Relaxed surfaces of PbBi2Ni10Zn8 (I4/mmm)

Miller indices refer to the conventional cell with roughly a = 3.8 Å, c = 43.3 Å. A slab's termination, or an adsorbate's site, needn't be the most stable one. Unless it was free, the lattice is the bulk crystal's, which may come from another functional.

A (001) slab (2 Bi, 10 Ni, 1 Pb and 8 Zn atoms), relaxed in r2SCAN with the first 14 atoms held:
21
Lattice="3.7453 0 0 0 3.7453 0 0 0 33.6726" pbc="T T F"
Ni 1.873 0 11.496
Ni 0 1.873 11.496
Zn 0 0 13.114
Zn 1.873 1.873 13.143
Ni 1.873 0 14.758
Ni 0 1.873 14.758
Zn 0 0 16.398
Zn 1.873 1.873 16.395
Ni 1.873 0 18.033
Ni 0 1.873 18.033
Zn 0 0 19.671
Zn 1.873 1.873 19.667
Ni 1.873 0 21.307
Ni 0 1.873 21.307
Pb 0 0 7.357
Bi 1.873 1.873 9.584
Zn 0 0 22.916
Zn 1.873 1.873 22.949
Ni 1.873 0 24.57
Ni 0 1.873 24.57
Bi 0 0 26.401

A (103) slab (10 Bi, 50 Ni, 5 Pb and 40 Zn atoms), relaxed in r2SCAN:
105
Lattice="3.7453 0 0 -1.8726 22.3238 0 0 0 34.0614" pbc="T T F"
Ni 1.873 4.742 7.309
Zn 0.001 6.249 7.462
Ni 1.874 7.671 8.131
Bi 1.873 2.338 8.273
Zn 0.001 9.247 8.373
Ni 0 4.081 8.841
Ni 1.874 10.694 9.043
Zn 0.001 12.279 9.271
Zn 1.873 5.629 9.445
Ni 0.001 7.156 9.83
Ni 1.874 13.733 9.935
Zn 0.002 15.267 10.081
Pb 1.887 21.242 10.09
Zn 1.873 8.653 10.331
Ni 1.873 3.449 10.652
Ni 0.001 10.193 10.724
Ni 1.875 16.697 10.745
Bi 0.003 18.495 10.768
Zn 0.001 4.984 11.145
Zn 1.874 11.711 11.235
Ni 0.001 13.272 11.616
Ni 1.873 6.56 11.664
Bi 1.875 1.12 11.874
Zn 0.001 8.11 12.119
Zn 1.874 14.791 12.124
Ni 0.001 2.879 12.458
Ni 0.001 16.353 12.454
Ni 1.873 9.651 12.576
Zn 1.873 4.435 12.951
Zn 0.001 11.213 13.02
Pb 1.873 20.284 13.184
Ni 0 5.977 13.424
Ni 1.873 12.766 13.477
Zn 1.873 7.554 13.913
Zn 0.001 14.314 13.897
Ni 1.873 2.272 14.255
Ni 1.873 15.885 14.333
Ni 0 9.13 14.375
Zn 0 3.839 14.73
Bi 0 17.691 14.735
Zn 1.873 10.699 14.828
Ni 1.873 5.43 15.201
Ni 0 12.275 15.285
Bi 0.002 22.279 15.583
Zn 0 7.013 15.673
Zn 1.873 13.86 15.732
Ni 0.001 1.757 16.08
Ni 1.873 8.603 16.149
Ni 0 15.421 16.157
Zn 1.873 3.339 16.529
Zn 0 10.188 16.617
Ni 0 4.899 16.986
Pb 1.873 19.496 17.031
Ni 1.873 11.769 17.075
Zn 1.873 6.481 17.445
Zn 0 13.33 17.533
Ni 1.872 1.248 17.904
Ni 0 8.065 17.912
Ni 1.872 14.911 17.982
Zn 0 2.809 18.329
Zn 1.873 9.656 18.388
Bi -0.002 16.714 18.479
Ni 1.872 4.394 18.776
Ni 0 11.239 18.86
Zn 0 5.97 19.233
Zn 1.872 12.83 19.331
Bi 0 21.301 19.326
Ni 0 0.784 19.729
Ni 1.872 7.539 19.686
Ni 0 14.397 19.806
Zn 0 9.114 20.149
Zn 1.872 2.355 20.165
Ni -0.001 3.903 20.584
Ni 1.872 10.691 20.637
Pb 1.872 18.708 20.878
Zn 1.872 5.456 21.042
Zn -0.001 12.234 21.11
Ni -0.001 7.018 21.486
Ni 1.871 0.316 21.607
Ni 1.871 13.79 21.603
Zn -0.001 1.877 21.937
Zn 1.872 8.559 21.942
Bi -0.002 15.548 22.187
Ni 1.872 3.396 22.445
Ni -0.001 10.108 22.397
Zn -0.001 4.958 22.826
Zn 1.872 11.685 22.917
Ni 1.872 6.476 23.337
Bi -0.003 20.497 23.293
Ni 1.87 22.296 23.316
Ni -0.001 13.22 23.409
Zn -0.001 8.016 23.73
Zn 1.871 1.402 23.98
Pb 1.858 17.751 23.971
Ni -0.002 2.936 24.127
Ni 1.872 9.513 24.232
Zn -0.001 11.039 24.617
Zn 1.871 4.39 24.791
Ni -0.001 5.975 25.019
Ni 1.872 12.588 25.22
Zn 1.872 7.422 25.689
Bi 0 14.33 25.789
Ni -0.001 8.998 25.931
Zn 1.872 10.42 26.599
Ni -0.001 11.927 26.752

A (105) slab (6 Bi, 30 Ni, 3 Pb and 24 Zn atoms), relaxed in r2SCAN with the first 34 atoms held:
63
Lattice="3.7453 0 0 -1.8726 23.547 0 0 0 28.2498" pbc="T T F"
Ni 0 9.167 11.548
Bi 0 23.509 11.64
Zn 0 14.398 11.774
Ni 1.873 5.418 11.964
Zn 1.873 10.667 12.198
Ni 0 1.68 12.385
Ni 1.873 15.91 12.429
Pb 1.873 20.568 12.407
Zn 0 6.923 12.616
Ni 0 12.172 12.85
Zn 1.873 3.192 13.04
Bi 0 17.628 13.173
Ni 1.873 8.423 13.266
Zn 1.873 13.68 13.503
Ni 0 4.674 13.682
Zn 0 9.926 13.917
Ni 1.873 0.935 14.103
Ni 0 15.165 14.147
Zn 1.873 6.175 14.333
Ni 1.873 11.427 14.568
Zn 0 2.42 14.746
Ni 0 7.678 14.984
Bi 0 22.019 15.076
Zn 0 12.909 15.21
Ni 1.873 3.929 15.4
Zn 1.873 9.178 15.634
Ni 0 0.191 15.821
Pb 1.873 19.079 15.843
Ni 1.873 14.421 15.865
Zn 0 5.433 16.052
Ni 0 10.682 16.286
Zn 1.873 1.703 16.476
Bi 0 16.139 16.61
Ni 1.873 6.933 16.702
Ni 1.873 4.027 7.474
Zn 0 5.532 7.808
Bi 1.873 1.526 8.197
Ni 1.873 6.914 8.632
Ni 0 3.221 8.924
Zn 0 8.484 9.097
Pb 1.868 21.882 9.492
Zn 1.873 4.725 9.674
Ni 1.873 9.871 9.931
Ni 0 6.22 10.236
Zn 0 11.445 10.399
Ni 1.873 2.438 10.661
Zn 1.873 7.673 10.92
Ni 1.872 12.869 11.232
Zn 0 3.914 11.303
Ni 0 3.239 17.023
Zn 1.873 12.187 16.952
Zn 0 8.422 17.321
Ni 0 13.67 17.6
Zn 1.873 4.658 17.854
Ni 1.872 9.864 18.007
Ni 0 6.229 18.322
Zn 0 11.346 18.572
Zn 1.873 7.594 19.158
Ni 1.872 12.802 19.343
Ni 0 9.145 19.617
Bi 0 14.446 20.109
Zn 1.873 10.483 20.454
Ni 0 11.957 20.795

A (101) slab (6 Bi, 30 Ni, 3 Pb and 24 Zn atoms), relaxed in r2SCAN with the first 21 atoms held:
63
Lattice="3.7453 0 0 -1.8726 21.6863 0 0 0 25.2855" pbc="T T F"
Pb 1.873 21.363 10.961
Ni 1.873 3.926 11.33
Zn 0 5.539 11.469
Ni 1.873 7.177 11.611
Zn 0 8.81 11.753
Ni 1.873 10.439 11.894
Zn 0 12.071 12.036
Ni 1.873 13.701 12.177
Zn 0 15.31 12.316
Ni 1.873 16.951 12.459
Bi 0 18.817 12.62
Bi 1.873 1.899 13.034
Ni 0 3.765 13.195
Zn 1.873 5.406 13.338
Ni 0 7.015 13.477
Zn 1.873 8.645 13.618
Ni 0 10.277 13.76
Zn 1.873 11.906 13.901
Ni 0 13.539 14.042
Zn 1.873 15.177 14.184
Ni 0 16.79 14.324
Zn 0 6.043 7.581
Ni 1.873 4.535 7.729
Pb 1.873 21.587 7.768
Zn 0 9.174 7.911
Ni 1.873 7.553 7.969
Zn 0 12.398 8.206
Ni 1.873 10.758 8.272
Zn 0 15.602 8.484
Ni 1.873 14.008 8.565
Bi 0 19.032 8.83
Ni 1.873 17.189 8.882
Bi 1.873 2.365 9.179
Ni 0 4.22 9.372
Zn 1.873 5.81 9.658
Ni 0 7.392 9.727
Zn 1.873 8.985 9.907
Ni 0 10.605 9.996
Zn 1.873 12.223 10.189
Ni 0 13.859 10.278
Zn 1.873 15.467 10.495
Ni 0 17.092 10.619
Ni 1.873 3.633 15.21
Zn 0 5.287 15.163
Ni 1.873 6.89 15.367
Zn 0 8.527 15.442
Ni 1.873 10.125 15.648
Zn 0 11.734 15.742
Pb 0 1.504 15.805
Ni 1.873 13.323 15.931
Zn 0 14.913 15.991
Ni 1.873 16.548 16.24
Bi 0 18.357 16.433
Ni 0 3.89 17.029
Ni 0 6.84 17.096
Zn 1.873 5.387 17.349
Ni 0 9.974 17.386
Zn 1.873 8.374 17.477
Zn 1.873 11.548 17.749
Ni 0 13.167 17.681
Ni 0 16.221 17.89
Zn 1.873 14.71 18.045
Bi 1.873 2.718 18.317

A (118) slab (10 Bi, 50 Ni, 5 Pb and 40 Zn atoms), relaxed in r2SCAN with the first 39 atoms held:
105
Lattice="5.2966 0 0 2.6483 24.0626 0 0 0 26.2138" pbc="T T F"
Ni 1.324 7.393 11.049
Ni 3.972 7.393 11.049
Zn 2.648 22.35 11.009
Zn 5.297 22.377 11.022
Zn 2.648 5.341 11.518
Zn 5.297 5.338 11.516
Ni 3.972 20.314 11.486
Ni 6.621 20.314 11.486
Bi 2.648 18.05 11.85
Ni 1.324 3.287 11.986
Ni 3.972 3.287 11.986
Bi 5.297 12.587 12.121
Zn 2.648 1.234 12.454
Zn 5.297 1.236 12.455
Ni 1.324 10.322 12.486
Ni 3.972 10.322 12.486
Zn 2.648 8.26 12.949
Ni 3.972 23.244 12.922
Ni 6.621 23.244 12.922
Zn 5.297 8.286 12.962
Pb 2.648 14.736 13.175
Ni 1.324 6.227 13.427
Ni 3.972 6.227 13.427
Zn 2.648 21.211 13.4
Zn 5.297 21.185 13.387
Zn 2.648 4.172 13.894
Zn 5.297 4.175 13.896
Ni 3.972 19.149 13.864
Ni 6.621 19.149 13.864
Bi 5.297 16.884 14.228
Ni 1.324 2.121 14.364
Ni 3.972 2.121 14.364
Bi 2.648 11.421 14.499
Zn 2.648 0.071 14.833
Zn 5.297 0.068 14.831
Ni 1.324 9.157 14.864
Ni 3.972 9.157 14.864
Ni 3.972 22.078 15.3
Ni 6.621 22.078 15.3
Bi 5.297 12.247 5.719
Pb 2.648 14.17 6.026
Ni 1.322 5.469 7.409
Ni 3.975 5.469 7.409
Zn 5.297 3.442 7.584
Zn 2.648 3.454 7.579
Ni 3.948 12.67 7.918
Ni 6.646 12.67 7.918
Zn 2.648 10.564 8.056
Zn 5.297 10.572 8.069
Pb 5.297 14.94 8.055
Ni 1.336 1.515 8.281
Ni 3.96 1.515 8.281
Zn 5.297 23.505 8.49
Zn 2.648 23.556 8.466
Ni 1.338 8.646 8.752
Ni 3.959 8.646 8.752
Zn 2.648 6.619 9.067
Zn 5.297 6.621 9.066
Ni 3.935 21.591 9.177
Ni 6.659 21.591 9.177
Bi 5.297 19.415 9.397
Ni 1.326 4.488 9.579
Ni 3.971 4.488 9.579
Bi 2.648 13.768 9.922
Zn 2.648 2.444 10.102
Zn 5.297 2.447 10.095
Ni 1.314 11.459 10.085
Ni 3.983 11.459 10.085
Ni 1.322 0.339 10.507
Ni 3.975 0.339 10.507
Zn 5.297 9.438 10.588
Zn 2.648 9.472 10.614
Zn 5.297 7.034 15.303
Zn 2.648 7.065 15.282
Zn 2.648 19.996 15.725
Zn 5.297 20.03 15.752
Ni 1.33 5.035 15.867
Ni 3.966 5.035 15.867
Zn 2.648 2.942 16.235
Zn 5.297 2.947 16.226
Ni 3.98 18.009 16.255
Ni 6.613 18.009 16.255
Bi 2.648 15.703 16.473
Ni 1.324 0.88 16.765
Ni 3.972 0.88 16.765
Bi 5.297 9.92 17.001
Ni 1.37 7.742 17.154
Ni 3.927 7.742 17.154
Zn 5.297 22.945 17.357
Zn 2.648 22.95 17.37
Ni 3.955 20.899 17.554
Ni 6.638 20.899 17.554
Zn 2.648 5.786 17.917
Zn 5.297 5.845 17.888
Ni 1.307 3.76 18.09
Ni 3.989 3.76 18.09
Zn 2.648 18.976 18.27
Zn 5.297 18.971 18.251
Pb 5.297 14.601 18.367
Ni 3.947 16.87 18.447
Ni 6.646 16.87 18.447
Zn 2.648 1.793 18.623
Zn 5.297 1.772 18.627
Pb 2.648 15.431 20.382
Bi 5.297 17.363 20.632

A (118) slab (10 Bi, 50 Ni, 5 Pb and 40 Zn atoms), relaxed in r2SCAN with the first 42 atoms held:
105
Lattice="5.2966 0 0 2.6483 24.0626 0 0 0 27.1502" pbc="T T F"
Zn 2.648 7.673 11.382
Zn 5.297 7.67 11.381
Ni 3.972 22.646 11.35
Ni 6.621 22.646 11.35
Bi 2.648 20.382 11.715
Ni 1.324 5.619 11.85
Ni 3.972 5.619 11.85
Bi 5.297 14.919 11.986
Zn 2.648 3.565 12.318
Zn 5.297 3.568 12.319
Ni 3.972 12.654 12.35
Ni 6.621 12.654 12.35
Ni 1.324 1.513 12.787
Ni 3.972 1.513 12.787
Zn 2.648 10.592 12.814
Zn 5.297 10.618 12.827
Pb 2.648 17.067 13.039
Ni 1.324 8.559 13.292
Ni 3.972 8.559 13.292
Zn 2.648 23.543 13.265
Zn 5.297 23.516 13.252
Ni 3.972 21.48 13.728
Ni 6.621 21.48 13.728
Zn 2.648 6.504 13.759
Zn 5.297 6.507 13.76
Bi 5.297 19.216 14.093
Ni 1.324 4.453 14.228
Ni 3.972 4.453 14.228
Bi 2.648 13.753 14.364
Zn 2.648 2.402 14.697
Zn 5.297 2.399 14.696
Ni 1.324 11.488 14.728
Ni 3.972 11.488 14.728
Ni 1.324 0.347 15.164
Ni 3.972 0.347 15.164
Zn 5.297 9.426 15.192
Zn 2.648 9.452 15.204
Pb 5.297 15.901 15.417
Zn 2.648 22.35 15.629
Zn 5.297 22.377 15.642
Ni 1.324 7.393 15.67
Ni 3.972 7.393 15.67
Bi 5.298 14.33 5.574
Pb 2.649 16.265 5.779
Ni 3.945 14.866 7.75
Ni 6.65 14.866 7.751
Pb 5.297 17.133 7.767
Zn 2.649 12.767 7.963
Zn 5.297 12.777 7.986
Zn 2.648 1.852 8.538
Zn 5.297 1.913 8.533
Ni 1.338 10.836 8.662
Ni 3.959 10.836 8.662
Zn 2.648 8.773 8.847
Zn 5.297 8.78 8.855
Ni 3.939 23.979 9.084
Ni 6.654 23.979 9.084
Bi 5.296 21.791 9.248
Ni 1.325 6.822 9.558
Ni 3.972 6.822 9.558
Bi 2.649 16.09 9.696
Zn 2.648 4.767 9.797
Zn 5.296 4.774 9.799
Ni 3.973 13.783 9.969
Ni 6.62 13.783 9.969
Ni 1.323 2.762 10.39
Ni 3.974 2.761 10.39
Zn 2.648 11.778 10.487
Zn 5.297 11.751 10.463
Zn 2.648 0.7 10.929
Zn 5.297 0.671 10.938
Ni 1.324 9.682 10.888
Ni 3.973 9.682 10.888
Zn 2.648 5.306 16.107
Zn 5.297 5.306 16.102
Ni 3.974 20.355 16.084
Ni 6.619 20.355 16.084
Bi 2.646 18.014 16.228
Ni 1.322 3.295 16.641
Ni 3.974 3.295 16.641
Bi 5.296 12.365 16.85
Zn 2.648 1.199 17.06
Zn 5.296 1.192 17.055
Ni 1.358 10.171 17.051
Ni 3.938 10.17 17.051
Pb 2.647 15.028 17.612
Ni 3.973 23.216 17.567
Ni 6.62 23.216 17.567
Zn 2.648 8.19 17.729
Zn 5.297 8.235 17.714
Ni 1.315 6.163 17.934
Ni 3.981 6.163 17.934
Ni 4.007 19.044 18.146
Ni 6.585 19.044 18.147
Zn 2.648 21.1 18.113
Zn 5.296 21.104 18.095
Zn 2.648 4.228 18.648
Bi 5.297 16.859 18.6
Zn 5.296 4.227 18.658
Ni 1.316 2.178 18.864
Ni 3.981 2.178 18.864
Zn 2.648 0.258 19.57
Zn 5.296 0.251 19.577
Ni 3.974 22.301 19.743
Ni 6.619 22.301 19.743

A (101) slab (6 Bi, 30 Ni, 3 Pb and 24 Zn atoms), relaxed in r2SCAN with the first 21 atoms held:
63
Lattice="3.7453 0 0 -1.8726 21.6863 0 0 0 25.2406" pbc="T T F"
Bi 1.873 1.899 10.961
Ni 0 3.765 11.123
Zn 1.873 5.406 11.265
Ni 0 7.015 11.405
Zn 1.873 8.645 11.546
Ni 0 10.277 11.687
Zn 1.873 11.906 11.829
Ni 0 13.539 11.97
Zn 1.873 15.177 12.112
Ni 0 16.79 12.252
Pb 1.873 21.04 12.62
Ni 1.873 3.603 12.989
Zn 0 5.215 13.128
Ni 1.873 6.853 13.27
Zn 0 8.487 13.412
Ni 1.873 10.116 13.553
Zn 0 11.747 13.695
Ni 1.873 13.378 13.836
Zn 0 14.987 13.975
Ni 1.873 16.628 14.118
Bi 0 18.494 14.279
Bi 1.873 2.275 7.223
Zn 1.873 5.729 7.474
Ni 0 4.038 7.624
Zn 1.873 8.983 7.716
Ni 0 7.341 7.792
Zn 1.873 12.216 7.992
Ni 0 10.587 8.065
Zn 1.873 15.4 8.247
Ni 0 13.819 8.338
Ni 0 16.873 8.65
Pb 1.873 21.519 9.048
Ni 1.873 3.946 9.284
Zn 0 5.568 9.438
Ni 1.873 7.19 9.508
Zn 0 8.816 9.702
Ni 1.873 10.439 9.796
Zn 0 12.054 9.981
Ni 1.873 13.663 10.077
Zn 0 15.25 10.296
Ni 1.873 16.902 10.331
Bi 0 18.777 10.426
Bi 1.873 1.616 14.814
Ni 0 3.491 14.91
Zn 1.873 5.143 14.945
Ni 0 6.729 15.164
Zn 1.873 8.339 15.26
Ni 0 9.954 15.445
Zn 1.873 11.577 15.539
Ni 0 13.202 15.732
Zn 1.873 14.824 15.802
Ni 0 16.446 15.956
Pb 1.873 20.56 16.193
Ni 1.873 3.519 16.591
Ni 1.873 6.574 16.903
Zn 0 4.992 16.993
Zn 0 8.177 17.248
Ni 1.873 9.806 17.176
Ni 1.873 13.052 17.448
Zn 0 11.409 17.524
Ni 1.873 16.355 17.617
Zn 0 14.664 17.767
Bi 0 18.118 18.017
